Relaxed surfaces of HfInCu4 (R-3m)

Miller indices refer to the conventional cell with roughly a = 4.9 Å, c = 24.7 Å. A slab's termination, or an adsorbate's site, needn't be the most stable one. Unless it was free, the lattice is the bulk crystal's, which may come from another functional.

A (0001) slab (8 Cu, 2 Hf and 2 In atoms), relaxed in RPBE with the first 6 atoms held:
12
Lattice="5.0199 0 0 -2.5099 4.3473 0 0 0 21.9141" pbc="T T F"
Cu 2.51 0.032 6.409
Cu 1.283 2.158 6.409
Cu 3.737 2.158 6.409
In 0 0 7.863
Cu 0 2.898 8.373
Hf 2.51 1.449 8.957
Cu 0 1.448 10.507
Cu -1.256 3.623 10.507
Cu 1.256 3.623 10.507
Hf 2.51 1.449 12.057
Cu 0 0 12.703
In 0 2.898 13.144

A (0001) slab (8 Cu, 2 Hf and 2 In atoms), relaxed in RPBE with the first 6 atoms held:
12
Lattice="5.0199 0 0 -2.5099 4.3473 0 0 0 21.9141" pbc="T T F"
In 0 2.898 6.266
Cu 0 0 6.705
Hf 2.51 1.449 7.358
Cu 0 1.449 8.9
Cu -1.255 3.623 8.9
Cu 1.255 3.623 8.9
Hf 2.51 1.449 10.48
Cu 0 2.898 10.965
In 0 0 11.669
Cu 2.51 0.026 12.986
Cu 1.278 2.16 12.986
Cu 3.742 2.16 12.986

A (0001) slab with Cl added as an adsorbate (1 Cl, 8 Cu, 2 Hf and 2 In atoms), relaxed in RPBE with the first 6 atoms held:
13
Lattice="5.0199 0 0 -2.5099 4.3473 0 0 0 21.9141" pbc="T T F"
In 0 2.898 6.266
Cu 0 0 6.705
Hf 2.51 1.449 7.358
Cu 0 1.449 8.9
Cu -1.255 3.623 8.9
Cu 1.255 3.623 8.9
Hf 2.51 1.449 10.514
Cu 0 2.898 10.956
In 0 0 11.645
Cu 2.51 0.033 13.001
Cu 1.283 2.157 13.001
Cu 3.736 2.157 13.001
Cl 0 2.898 14.873

A (0001) slab with Cl added as an adsorbate (1 Cl, 8 Cu, 2 Hf and 2 In atoms), relaxed in RPBE with the first 6 atoms held:
13
Lattice="5.0199 0 0 -2.5099 4.3473 0 0 0 21.9141" pbc="T T F"
Cu 2.51 0.032 6.409
Cu 1.283 2.158 6.409
Cu 3.737 2.158 6.409
In 0 0 7.863
Cu 0 2.898 8.373
Hf 2.51 1.449 8.957
Cu 0 1.442 10.443
Cu -1.261 3.626 10.443
Cu 1.261 3.626 10.443
Hf 2.51 1.449 12.251
Cu 0 0 12.538
In 0 2.898 12.935
Cl 2.51 1.449 14.704

A (0001) slab with OH added as an adsorbate (8 Cu, 1 H, 2 Hf, 2 In and 1 O atoms), relaxed in RPBE with the first 6 atoms held:
14
Lattice="5.0199 0 0 -2.5099 4.3473 0 0 0 21.9141" pbc="T T F"
Cu 2.51 0.032 6.409
Cu 1.283 2.158 6.409
Cu 3.737 2.158 6.409
In 0 0 7.863
Cu 0 2.898 8.373
Hf 2.51 1.449 8.957
Cu 0.006 1.442 10.429
Cu -1.258 3.631 10.429
Cu 1.263 3.628 10.441
Hf 2.501 1.444 12.388
Cu 0.004 0.003 12.533
In -0.004 2.896 12.887
O 2.501 1.444 14.38
H 1.903 1.099 15.055

A (0001) slab with OH added as an adsorbate (8 Cu, 1 H, 2 Hf, 2 In and 1 O atoms), relaxed in RPBE with the first 6 atoms held:
14
Lattice="5.0199 0 0 -2.5099 4.3473 0 0 0 21.9141" pbc="T T F"
In 0 2.898 6.266
Cu 0 0 6.705
Hf 2.51 1.449 7.358
Cu 0 1.449 8.9
Cu -1.255 3.623 8.9
Cu 1.255 3.623 8.9
Hf 2.51 1.449 10.519
Cu 0 2.898 10.958
In 0 0 11.627
Cu 2.51 0.046 12.999
Cu 1.295 2.15 12.999
Cu 3.725 2.151 12.999
O -0.001 2.898 14.415
H -0.003 2.897 15.383
